Relaxed structures: amorphous SiO2/HfO2 with an oxide layer of 75% P and 25% Tl

Each slab has the added oxide between SiO2 below and HfO2 above. Learned potentials melted, quenched and relaxed it. DFT then relaxed only its middle, for up to 12 steps.

A slab (Hf24O112P6Si24Tl2), relaxed in r2SCAN:
168
Lattice="10.5 0 0 0 10.5 0 0 0 30" pbc="T T F"
O 4.412 6.795 5.206
O 7.144 5.593 5.307
O 6.762 8.245 5.345
O 9.366 8.758 5.354
O 7.743 0.365 5.539
O 1.712 7.989 5.536
O 1.966 5.513 5.741
Si 6.051 6.814 5.721
O 9.973 4.476 5.788
Si 2.872 6.86 5.926
Si 7.913 9.271 5.934
O 7.751 3.126 6.084
Si 8.308 4.665 6.11
O 5.55 1.588 6.215
Si 0.274 8.526 6.173
Si 7.18 1.645 6.414
Si 0.908 4.649 6.647
O 0.64 10.018 6.665
O 3.124 0.401 6.766
O 1.903 3.441 7.17
Si 4.538 0.977 7.333
O 5.881 6.712 7.332
O 10.245 7.582 7.373
O 8.402 5.485 7.508
O 3.268 7.054 7.504
Si 1.796 0.036 7.636
O 7.734 9.245 7.583
O 4.245 4.676 7.708
O 7.498 1.3 7.992
O 0.429 5.288 8.08
Si 4.544 6.226 8.09
Si 3.195 3.532 8.182
Si 9.655 6.299 8.158
O 5.365 10.351 8.183
O 4.045 2.17 8.291
O 1.057 1.199 8.53
Si 6.973 10.341 8.541
O 2.264 9.379 8.681
O 9.134 6.626 9.629
O 2.85 3.922 9.72
O 4.84 6.352 9.666
O 7.221 10.432 10.128
Si 0.918 1.199 10.179
Si 2.593 9.427 10.234
O 6.78 8.033 10.474
O 9.018 4.07 10.62
O 4.119 9.109 10.631
O 2.253 0.436 10.733
O 0.869 2.669 10.786
Si 8.693 5.582 10.83
Si 5.916 6.708 10.808
O 10.16 0.403 10.853
Si 1.962 3.808 11.049
O 1.685 8.351 11.038
O 7.035 5.616 11.123
Si 7.129 9.352 11.334
O 1.363 5.245 11.404
Tl 7.362 2.738 11.56
O 9.473 6.305 12.085
O 5 7.112 12.122
O 8.53 9.329 12.119
Si 4.537 8.694 12.15
O 2.836 3.229 12.345
Si 9.814 10.297 12.328
O 5.899 9.56 12.413
Si 0.414 5.817 12.603
Si 1.679 8.455 12.663
O 0.589 9.587 13.038
O 3.228 8.849 13.108
O 1.226 7.06 13.294
O 9.356 0.918 13.397
O 5.022 3.524 13.556
P 3.559 3.49 13.702
O 0.274 4.68 13.694
O 7.818 4.8 14.283
O 2.885 4.604 14.505
O 3.172 2.12 14.619
Tl 5.643 5.973 14.655
Si 9.588 1.466 14.898
O 0.431 2.311 15.02
O 8.277 2.447 15.143
Hf 0.911 4.183 15.433
P 8.207 3.992 15.455
O 9.599 0.377 16.112
P 3.279 2.201 16.196
O 9.506 4.366 16.171
O 4.696 2.711 16.474
O 7.117 4.077 16.562
O 1.064 5.885 16.696
O 6.211 8.703 16.711
O 3.131 0.81 16.844
O 2.26 3.162 16.795
Hf 5.939 3.311 17.896
P 6.388 9.354 18.002
Hf 9.639 0.26 18.053
P 1.227 6.242 18.124
O 7.496 10.428 18.133
O 0.649 7.596 18.498
O 1.117 10.191 18.547
O 2.703 6.082 18.577
O 5.009 9.83 18.678
Hf 3.055 0.227 18.806
O 5.521 4.937 18.849
O 10.133 1.87 18.997
O 7.665 2.819 19.047
O 5.048 1.968 19.162
O 0.559 5.223 19.177
O 6.68 8.332 19.236
O 2.887 8.885 19.828
O 9.48 9.605 19.779
O 2.516 1.919 19.893
O 8.027 5.158 20.09
Hf 0.865 8.786 20.207
P 7.946 3.612 20.273
Hf 2.653 5.432 20.468
Hf 0.631 1.972 20.646
Hf 5.736 5.506 20.691
Hf 4.841 8.873 20.666
O 4.188 6.795 20.763
Hf 7.979 8.761 20.752
Hf 4.375 2.085 20.925
Hf 10.025 5.502 20.904
O 9.447 7.335 20.949
O 9.257 3.343 21.022
O 4.086 4.135 20.99
O 4.043 0.149 21.051
O 6.684 3.508 21.232
O 1.402 6.859 21.23
O 1.104 0.105 21.284
O 1.312 3.888 21.272
O 6.723 10.212 21.298
O 6.654 7.226 21.37
O 0.09 1.858 22.903
O 5.337 1.86 22.927
O 0.089 5.357 22.903
O 5.336 5.359 22.926
O 0.089 8.858 22.903
O 5.335 8.858 22.927
O 2.618 1.852 23.112
O 7.863 1.861 23.111
O 2.617 5.354 23.11
O 7.863 5.358 23.111
O 2.618 8.854 23.113
O 7.861 8.86 23.113
Hf 1.504 0.103 23.391
Hf 6.748 0.11 23.408
Hf 1.504 3.603 23.388
Hf 6.748 3.609 23.409
Hf 1.503 7.104 23.388
Hf 6.748 7.108 23.409
Hf 4.084 1.853 24.51
Hf 9.341 1.858 24.491
Hf 4.083 5.353 24.508
Hf 9.341 5.357 24.491
Hf 4.084 8.853 24.51
Hf 9.339 8.857 24.491
O 0.131 0.108 24.859
O 2.935 0.103 24.931
O 5.379 0.107 24.883
O 8.192 0.111 24.926
O 0.134 3.605 24.859
O 2.936 3.603 24.926
O 5.379 3.607 24.884
O 8.194 3.61 24.927
O 0.133 7.108 24.858
O 2.936 7.102 24.927
O 5.379 7.104 24.883
O 8.194 7.108 24.925

A slab (Hf24O112P6Si24Tl2), relaxed in r2SCAN:
168
Lattice="10.5 0 0 0 10.5 0 0 0 30" pbc="T T F"
O 4.008 6.889 5.201
O 0.987 2.714 5.339
O 1.86 5.415 5.327
O 1.375 8.033 5.385
O 0.278 0.039 5.532
O 5.607 4.732 5.571
O 6.736 7.254 5.586
O 9.162 8.438 5.739
Si 2.464 6.873 5.798
O 5.872 1.86 5.922
Si 5.41 6.345 5.895
Si 0.933 4.253 5.96
Si 0.179 8.973 6.038
O 9.908 4.815 6.066
Si 1.073 1.298 6.191
O 6.916 9.828 6.184
O 2.594 0.757 6.412
Si 6.163 3.413 6.388
O 7.766 3.491 6.407
Si 7.649 8.38 6.377
Si 6.219 0.589 6.919
Si 8.824 4.387 7.207
O 2.664 7.051 7.418
O 1.383 4.031 7.49
O 5.21 6.527 7.494
O 4.829 0.07 7.615
O 0.377 8.959 7.636
O 0.527 1.597 7.721
Si 3.307 0.58 7.867
O 5.564 3.476 7.889
O 8.032 5.595 7.886
O 7.292 1.156 8.031
O 7.77 8.082 7.987
Si 3.836 6.4 8.345
O 9.531 3.603 8.447
O 3.392 2.081 8.489
Si 0.557 3.048 8.469
O 3.46 4.846 8.467
Si 4.21 3.451 8.753
O 2.446 10.055 8.829
Si 7.966 6.808 8.969
Si 1.012 9.396 9.07
Si 7.407 0.997 9.621
O 4.144 7.074 9.772
O 1.212 7.972 9.809
O 9.349 6.85 9.863
O 8.832 1.569 10.018
O 0.81 2.525 9.998
O 6.77 6.695 10.042
O 0.987 5.23 10.149
O 0.225 10.357 10.11
O 6.09 1.706 10.309
O 4.365 3.494 10.347
Si 0.38 6.741 10.342
O 7.055 10.079 10.434
Si 10.311 1.349 10.616
Si 5.367 6.833 10.831
Si 5.936 0.428 11.341
O 4.448 10.228 11.46
O 5.074 5.561 11.739
Si 4.351 4.126 11.813
Si 1.265 4.877 11.763
O 5.38 8.062 11.901
O 0.91 6.608 11.996
O 2.731 4.362 12.139
O 2.865 8.334 12.05
O 10.216 1.605 12.206
O 10.492 4.161 12.376
O 7.97 3.059 12.506
P 4.244 9.001 12.464
O 6.421 0.903 12.783
O 5.215 3.226 12.83
Si 9.552 2.924 12.951
P 1.787 7.701 13.153
Si 6.618 2.461 13.28
O 0.82 8.737 13.509
O 4.329 9.335 13.876
O 2.441 6.698 13.989
O 9.633 2.976 14.534
O 6.899 2.458 14.833
O 7.037 5.076 15.616
Hf 8.292 3.381 15.967
Tl 2.28 9.92 16.019
O 4.726 5.283 16.779
O 10.399 0.025 16.922
O 9.598 4.757 16.897
P 6.241 5.104 16.923
Tl 8.842 8.089 17.008
O 8.835 1.998 17.287
O 6.606 3.658 17.509
O 3.165 7.938 17.593
O 1.173 5.91 17.701
P 9.516 0.746 17.882
O 6.861 6.125 17.866
P 10.343 5.282 18.114
Hf 3.237 5.689 18.2
O 5.16 9.46 18.432
O 8.386 10.341 18.429
O 2.659 3.815 18.56
P 4.101 8.424 18.719
O 9.449 6.169 19.002
O 10.332 1.275 19.147
O 4.78 7.087 19.074
O 0.048 4.135 19.174
O 5.307 1.364 19.344
O 5.013 4.69 19.434
Hf 6.358 3.054 19.539
O 0.171 8.335 19.588
Hf 1.553 2.69 19.73
O 7.341 8.233 19.725
Hf 6.664 10.247 19.814
O 2.522 1.001 19.851
O 3.209 8.864 19.912
Hf 6.614 6.337 19.956
O 7.725 1.684 20.212
O 7.678 4.434 20.167
O 2.625 6.143 20.233
Hf 1.594 8.04 20.776
Hf 9.465 4.927 20.918
Hf 9.083 8.225 20.939
Hf 9.435 1.028 21.049
Hf 4.091 1.302 20.988
Hf 3.91 4.812 21.112
O 2.748 3.126 21.26
O 8.162 9.981 21.283
O 10.417 2.93 21.378
O 5.329 3.013 21.412
O 8.176 6.489 21.357
O 5.388 10.231 21.392
O 5.365 6.237 21.529
O 0.246 6.562 21.502
O 0.268 9.866 21.522
O 4.154 1.219 23.133
O 9.405 1.222 23.122
O 4.154 4.718 23.133
O 9.408 4.724 23.119
O 4.151 8.226 23.134
O 9.404 8.233 23.119
O 1.436 1.223 23.325
O 6.682 1.22 23.327
O 1.437 4.721 23.321
O 6.682 4.723 23.319
O 1.434 8.225 23.326
O 6.68 8.223 23.32
Hf 0.322 2.971 23.604
Hf 5.569 2.971 23.613
Hf 0.323 6.473 23.602
Hf 5.568 6.472 23.614
Hf 0.32 9.975 23.607
Hf 5.566 9.972 23.616
Hf 2.906 1.22 24.719
Hf 8.16 1.221 24.71
Hf 2.905 4.718 24.717
Hf 8.159 4.723 24.704
Hf 2.904 8.222 24.72
Hf 8.157 8.224 24.705
O 1.758 2.972 25.14
O 4.202 2.968 25.089
O 7.013 2.976 25.135
O 9.453 2.974 25.075
O 1.761 6.47 25.135
O 4.203 6.471 25.09
O 7.014 6.474 25.133
O 9.455 6.475 25.072
O 1.758 9.973 25.14
O 4.202 9.971 25.095
O 7.012 9.97 25.138
O 9.454 9.975 25.082

A slab (Hf24O112P6Si24Tl2), relaxed in r2SCAN:
168
Lattice="10.5 0 0 0 10.5 0 0 0 30" pbc="T T F"
O 7.545 0.778 5.261
O 10.329 0.141 5.377
O 1.851 8.677 5.489
O 4.796 1.503 5.605
O 2.401 5.958 5.707
O 2.276 0.732 5.755
O 6.737 3.185 5.773
Si 8.825 0.057 5.99
Si 6.364 1.635 6.018
O 4.416 7.71 5.99
O 8.548 8.969 5.985
Si 2.773 7.508 6.142
Si 1.202 10.078 6.082
O 6.147 5.694 6.185
O 2.776 3.269 6.265
Si 3.366 1.736 6.372
O 0.393 4.509 6.721
Si 2.027 4.667 6.675
Si 6.69 4.343 6.886
O 9.346 6.672 6.926
Si 5.548 6.995 6.947
Si 8.456 7.984 7.25
O 8.212 4.478 7.428
O 8.913 0.657 7.522
Si 9.656 5.201 7.537
O 6.854 7.806 7.458
O 6.475 1.238 7.6
O 2.497 7.604 7.742
O 0.888 9.844 7.673
O 3.584 1.217 7.888
O 5.593 3.934 8.028
O 2.55 5.073 8.163
O 4.798 6.534 8.307
Si 7.773 1.135 8.584
O 9.142 8.653 8.555
Si 3.217 6.475 8.653
Si 0.05 9.358 8.975
O 10.115 5.268 9.084
O 8.485 2.373 9.293
Si 3.736 1.027 9.511
O 0.64 7.908 9.63
O 7.396 10.493 9.63
Si 5.406 3.735 9.702
O 4.521 2.397 9.944
O 4.516 10.124 9.881
Si 10.358 6.59 10.037
O 0.007 0.025 10.063
O 2.833 6.632 10.188
O 2.365 0.89 10.364
O 4.813 5.062 10.4
O 6.746 3.542 10.602
Si 8.144 2.776 10.835
Si 4.09 6.293 11.188
O 9.312 6.751 11.205
O 4.891 7.713 11.182
Si 7.595 10.39 11.226
Si 1.052 0.533 11.277
Si 4.846 9.338 11.295
O 9.289 3.723 11.421
O 8.634 9.148 11.473
O 8.035 1.38 11.699
O 0.596 1.94 11.922
O 6.242 9.893 11.87
P 8.652 7.803 12.292
O 0.987 9.795 12.312
O 1.061 4.603 12.419
O 3.797 9.856 12.386
Si 0.013 3.358 12.47
O 3.512 5.709 12.546
O 1.444 7.234 12.632
O 7.38 7.228 12.703
Si 1.988 5.781 13.193
O 9.69 8.079 13.365
Si 0.82 8.553 13.402
Tl 6.343 4.789 13.802
O 9.732 3.156 13.855
P 3.821 10.165 13.958
O 2.693 0.679 14.13
O 5.035 0.433 14.503
O 3.681 8.793 14.599
O 2.047 5.676 14.729
O 1.111 8.787 14.917
P 9.483 3.532 15.389
O 8.12 4.228 15.494
O 0.03 4.53 15.772
O 4.129 4.827 15.889
O 6.291 6.172 15.888
Hf 3.644 1.431 15.973
O 9.558 2.214 16.118
O 2.329 2.81 16.124
Tl 7.853 9.363 16.377
Hf 2.529 8.487 16.464
Hf 1.958 4.663 16.559
P 4.915 5.92 16.576
O 4.143 7.219 16.726
O 2.906 10.38 16.733
O 1.125 6.838 16.857
O 9.137 6.686 17.102
O 5.132 1.825 17.331
Hf 7.61 5.38 17.444
P 10.423 7.247 17.715
O 10.405 8.773 17.774
O 5.456 5.358 17.94
O 8.311 0.536 17.976
Hf 9.698 2.018 18.218
O 8.103 3.633 18.168
O 0.478 3.732 18.295
O 2.677 5.256 18.327
O 2.565 8.602 18.585
O 0.653 0.79 18.745
P 4.931 1.801 18.875
O 7.507 8.671 18.95
O 4.277 0.458 19.192
O 4.116 3.025 19.249
O 0.13 6.747 19.167
O 7.622 5.942 19.341
O 6.302 1.851 19.618
Hf 0.711 9.602 19.59
Hf 4.16 5.06 19.739
Hf 7.721 0.127 19.808
Hf 0.719 4.901 19.818
O 4.925 7.168 19.936
Hf 3.985 9.089 20.01
O 8.814 1.938 20.058
Hf 7.682 3.663 20.197
Hf 6.894 7.539 20.352
O 9.425 9.797 20.588
O 5.902 4.548 20.693
O 9.439 4.554 20.684
O 5.978 9.588 20.686
O 2.447 4.842 20.758
O 2.32 9.811 20.761
O 0.62 3.207 22.341
O 4.121 3.207 22.338
O 7.623 3.209 22.337
O 0.613 8.459 22.334
O 4.122 8.457 22.334
O 7.632 8.459 22.334
O 0.62 0.486 22.528
O 4.121 0.482 22.529
O 7.623 0.486 22.525
O 0.618 5.733 22.53
O 4.12 5.732 22.53
O 7.62 5.735 22.526
Hf 2.367 4.618 22.823
Hf 5.871 4.619 22.82
Hf 9.368 4.616 22.821
Hf 2.368 9.872 22.817
Hf 5.874 9.87 22.815
Hf 9.371 9.867 22.819
Hf 0.62 1.952 23.923
Hf 4.121 1.954 23.92
Hf 7.623 1.952 23.919
Hf 0.617 7.206 23.918
Hf 4.12 7.205 23.917
Hf 7.622 7.205 23.916
O 2.37 0.806 24.344
O 5.872 0.805 24.343
O 9.371 0.802 24.346
O 2.371 3.247 24.296
O 5.872 3.247 24.291
O 9.366 3.245 24.295
O 2.369 6.058 24.346
O 5.871 6.057 24.344
O 9.368 6.053 24.346
O 2.367 8.498 24.285
O 5.873 8.497 24.285
O 9.371 8.496 24.296

A slab (Hf24O112P6Si24Tl2), relaxed in r2SCAN:
168
Lattice="10.5 0 0 0 10.5 0 0 0 30" pbc="T T F"
O 3.939 5.173 5.229
O 6.318 6.711 5.206
O 8.316 8.392 5.385
O 9.181 1.003 5.527
O 1.421 1.264 5.46
O 1.202 4.577 5.525
O 3.978 0.631 5.661
O 8.992 4.563 5.723
O 10.44 6.802 5.732
O 5.67 9.144 5.693
O 0.269 9.429 5.661
O 6.534 1.057 5.885
Si 5.37 5.598 5.898
Si 0.126 0.5 6.044
Si 6.825 8.054 5.968
O 6.305 4.277 6.054
Si 2.709 4.539 6.117
Si 9.786 8.22 6.091
Si 10.389 5.257 6.205
Si 5.329 0.082 6.335
Si 2.78 1.459 6.329
O 3.137 3.019 6.414
Si 7.97 1.132 6.608
Si 7.769 4.099 6.713
O 8.038 2.604 7.243
O 4.993 6.322 7.299
O 2.613 5.385 7.501
O 7.034 8.044 7.597
O 0.086 0.824 7.656
O 9.595 8.329 7.707
O 8.042 10.459 7.72
O 2.591 0.856 7.83
O 10.423 5.112 7.84
O 5.168 0.045 7.958
O 7.86 4.992 8.062
Si 3.793 6.082 8.342
Si 8.206 8.943 8.285
Si 1.27 0.757 8.757
Si 9.235 4.966 8.932
O 3.303 7.438 9.07
O 4.402 5.069 9.438
Si 5.115 0.265 9.555
O 1.145 9.858 9.556
O 9.401 3.626 9.838
O 1.307 1.927 9.874
O 8.156 8.874 9.875
O 9.107 6.181 9.998
O 6.621 0.598 10.068
O 4.301 1.604 10.058
O 4.545 9.407 10.291
Si 3.669 8.044 10.541
Si 5.072 5.372 10.876
O 6.663 5.618 10.865
Si 1.105 9.492 11.141
Si 8.16 5.996 11.318
O 4.411 6.815 11.35
Si 9.269 3.321 11.436
O 2.319 8.438 11.365
Si 8.551 8.873 11.441
Si 1.441 1.902 11.505
Si 4.431 2.379 11.512
Si 7.05 0.986 11.587
O 8.161 2.16 11.645
O 4.841 3.955 11.636
O 10.163 8.924 11.584
O 1.301 0.359 11.988
O 0.208 2.831 12.028
O 2.892 2.377 12.06
O 8.791 4.727 12.142
O 8.137 7.426 12.09
O 7.765 10.116 12.158
O 5.645 1.532 12.27
Tl 9.03 6.996 15.389
O 7.039 8.677 15.977
O 7.963 4.848 16.228
O 5.42 6.897 16.689
O 2.965 6.233 16.792
P 6.077 8.282 17.007
P 8.682 4.58 17.503
P 4.238 6.146 17.517
O 4.958 9.212 17.463
O 9.429 3.215 17.582
O 4.839 4.789 17.747
O 9.724 5.699 17.811
O 6.95 2.357 17.956
O 1.677 9.037 18.341
Tl 1.559 4.35 18.417
O 6.885 7.93 18.415
O 10.222 0.087 18.478
Hf 8.661 1.526 18.51
O 7.791 4.794 18.828
O 9.847 8.13 18.8
O 4.151 6.924 18.902
O 7.521 10.303 18.907
Hf 3.552 9.062 19.006
Hf 5.919 3.593 19.055
P 0.307 9.294 19.059
O 3.899 2.884 19.223
O 3.558 0.466 19.491
P 7.035 9.046 19.542
Hf 9.106 6.424 19.757
P 3.276 1.838 20.113
O 9.182 2.1 20.248
O 5.673 9.201 20.275
O 1.759 1.976 20.373
O 0.262 5.774 20.433
O 6.266 2.291 20.491
O 5.59 5.144 20.634
O 7.898 8.405 20.643
O 0.588 9.336 20.574
O 3.113 8.277 20.743
O 2.718 4.913 21.128
Hf 3.985 6.402 21.136
O 8.23 5.91 21.457
O 3.792 1.885 21.583
Hf 9.035 1.89 22.148
O 7.626 0.386 22.232
Hf 1.104 5.392 22.216
Hf 5.865 1.889 22.299
Hf 6.723 5.084 22.314
Hf 1.608 8.584 22.252
Hf 6.543 9.111 22.345
Hf 1.75 1.524 22.45
O 7.681 3.278 22.548
O 5.553 7.108 22.578
O 10.472 0.526 22.734
O 0.228 3.413 22.703
O 2.637 6.867 22.656
O 2.496 10.307 22.659
O 0.128 7.169 22.803
O 5.209 10.442 22.813
O 5.178 3.679 22.904
O 1.262 1.833 24.439
O 6.512 1.834 24.441
O 1.262 5.343 24.437
O 6.512 5.339 24.441
O 1.264 8.84 24.438
O 6.513 8.84 24.441
O 3.985 1.843 24.635
O 9.234 1.844 24.635
O 3.985 5.343 24.636
O 9.233 5.343 24.633
O 3.985 8.842 24.634
O 9.236 8.841 24.634
Hf 5.101 0.092 24.924
Hf 10.351 0.093 24.922
Hf 5.099 3.593 24.927
Hf 10.348 3.594 24.924
Hf 5.1 7.094 24.924
Hf 10.35 7.093 24.922
Hf 2.514 1.84 26.023
Hf 7.765 1.84 26.025
Hf 2.513 5.342 26.023
Hf 7.765 5.342 26.026
Hf 2.514 8.841 26.023
Hf 7.766 8.841 26.025
O 1.221 0.092 26.395
O 3.662 0.092 26.448
O 6.472 0.093 26.397
O 8.913 0.091 26.448
O 1.222 3.594 26.393
O 6.472 3.592 26.399
O 1.221 7.094 26.395
O 3.662 7.091 26.449
O 6.472 7.096 26.397
O 8.914 7.09 26.449
O 3.662 3.592 26.451
O 8.913 3.593 26.451

A slab (Hf24O112P6Si24Tl2), relaxed in r2SCAN:
168
Lattice="10.5 0 0 0 10.5 0 0 0 30" pbc="T T F"
O 1.486 5.811 5.1
O 1.448 0.438 5.394
O 2.027 2.975 5.356
O 0.643 8.482 5.457
O 9.312 0.175 5.775
O 3.98 1.221 5.771
Si 1.259 4.335 5.814
O 6.756 0.891 5.937
O 10.128 4.132 5.853
Si 1.515 7.2 6.009
O 5.111 9.277 6.018
Si 0.287 9.986 6.016
Si 2.407 1.551 6.09
O 3.102 7.544 6.223
Si 5.26 0.381 6.342
Si 8.188 0.898 6.749
Si 4.492 8.036 6.901
O 7.865 5.227 7.03
O 8.543 2.497 7.076
Si 9.067 4.085 7.108
O 5.612 6.841 7.097
O 1.867 4.511 7.317
O 0.76 6.857 7.415
O 0.387 9.993 7.639
O 2.063 1.444 7.72
O 5.217 0.581 7.943
Si 6.961 6.324 7.895
O 8.077 10.421 8.094
Si 0.943 5.465 8.237
O 7.754 7.709 8.328
O 10.018 4.666 8.36
O 4.125 8.691 8.358
Si 0.948 0.635 8.64
Si 7.728 9.169 9.108
Si 4.861 9.972 9.051
O 10.349 1.739 9.153
O 6.533 5.468 9.224
O 8.22 3.437 9.632
O 1.77 5.789 9.554
O 6.236 9.431 9.706
O 1.365 10.256 9.93
O 3.888 0.237 10.046
Si 9.423 2.509 10.241
Si 7.224 4.518 10.343
O 8.684 9.109 10.424
Si 1.751 6.348 11.058
O 2.206 7.922 11.146
O 8.597 1.459 11.153
O 6.111 3.703 11.202
O 2.822 2.468 11.308
O 10.357 3.375 11.258
O 8.098 5.48 11.304
Si 1.585 9.434 11.315
Si 3.549 0.995 11.417
O 0.194 6.341 11.452
O 2.683 5.265 11.858
O 4.996 1.293 12.049
Si 9.079 9.084 12.016
O 0.181 9.353 12.102
Si 9.298 6.088 12.198
O 2.593 10.404 12.189
Si 5.638 2.728 12.428
Si 2.849 3.723 12.396
O 8.77 7.584 12.612
Si 8.346 1.379 12.759
Si 10.413 3.487 12.902
O 8.364 10.247 12.946
O 4.348 3.559 13.091
O 7.012 2.243 13.185
O 1.497 3.488 13.311
O 9.65 4.902 13.291
O 9.603 2.18 13.468
O 5.239 10.205 14.705
Tl 6.971 6.206 14.893
O 1.487 7.787 15.173
Tl 2.183 10.136 15.274
O 9.466 7.297 15.363
O 0.732 5.543 15.901
P 0.39 7.119 15.932
O 7.007 8.8 15.968
P 5.729 9.632 15.96
O 0.299 3.158 16.288
O 7.789 1.851 16.53
O 5.284 2.51 16.502
O 2.69 4.071 16.617
O 4.51 8.756 16.559
P 1.174 4.319 16.79
O 9.739 10.3 16.8
O 6.748 4.534 16.914
O 5.961 0.185 17.134
O 4.466 6.354 17.137
Hf 8.799 8.527 17.128
P 6.407 1.729 17.153
Hf 9.731 1.648 17.383
O 0.167 7.586 17.39
Hf 4.567 4.197 17.627
O 7.609 6.733 17.616
P 4.244 7.717 17.758
P 7.307 5.333 18.109
O 2.809 8.003 18.233
O 0.923 4.641 18.253
O 0.804 1.878 18.608
O 6.49 2.01 18.643
O 3.86 2.496 18.8
O 8.548 4.78 18.839
O 5.171 8.14 18.887
O 8.517 8.847 18.997
O 6.077 5.116 19.058
O 3.559 4.936 19.248
O 8.977 1.521 19.263
Hf 2.094 3.393 19.54
Hf 2.012 8.274 20.127
O 0.407 7.122 20.349
O 0.558 9.773 20.437
O 2.137 1.49 20.532
Hf 7.31 1.624 20.506
Hf 0.138 1.295 20.55
Hf 4.172 1.517 20.608
O 5.823 0.152 20.688
O 0.431 3.544 20.734
Hf 9.484 4.955 20.696
Hf 9.395 8.515 20.697
Hf 4.903 4.938 20.823
O 5.723 2.961 20.9
Hf 5.128 8.556 20.92
O 3.385 9.794 20.901
O 8.332 3.366 21.24
O 5.764 6.736 21.198
O 8.526 6.729 21.24
O 3.222 7.107 21.156
O 3.292 3.483 21.281
O 8.524 10.462 21.267
O 4.432 1.566 22.868
O 9.679 1.576 22.856
O 4.436 5.069 22.866
O 9.681 5.073 22.86
O 4.436 8.561 22.871
O 9.683 8.57 22.861
O 1.905 1.561 23.052
O 7.151 1.576 23.06
O 1.906 5.061 23.054
O 7.154 5.078 23.065
O 1.91 8.56 23.059
O 7.154 8.573 23.063
Hf 3.022 3.313 23.346
Hf 8.267 3.326 23.345
Hf 3.024 6.809 23.349
Hf 8.269 6.825 23.349
Hf 8.267 10.325 23.343
Hf 3.022 10.312 23.351
Hf 0.432 1.564 24.44
Hf 0.433 5.062 24.444
Hf 0.434 8.562 24.445
Hf 5.683 1.571 24.454
Hf 5.683 5.071 24.456
Hf 5.685 8.569 24.458
O 4.389 3.321 24.823
O 9.639 3.321 24.816
O 4.386 6.813 24.831
O 9.637 6.819 24.822
O 4.386 10.318 24.829
O 9.636 10.325 24.814
O 1.581 3.31 24.867
O 6.832 3.322 24.876
O 1.578 6.809 24.868
O 6.831 6.825 24.882
O 1.577 10.311 24.868
O 6.829 10.323 24.873
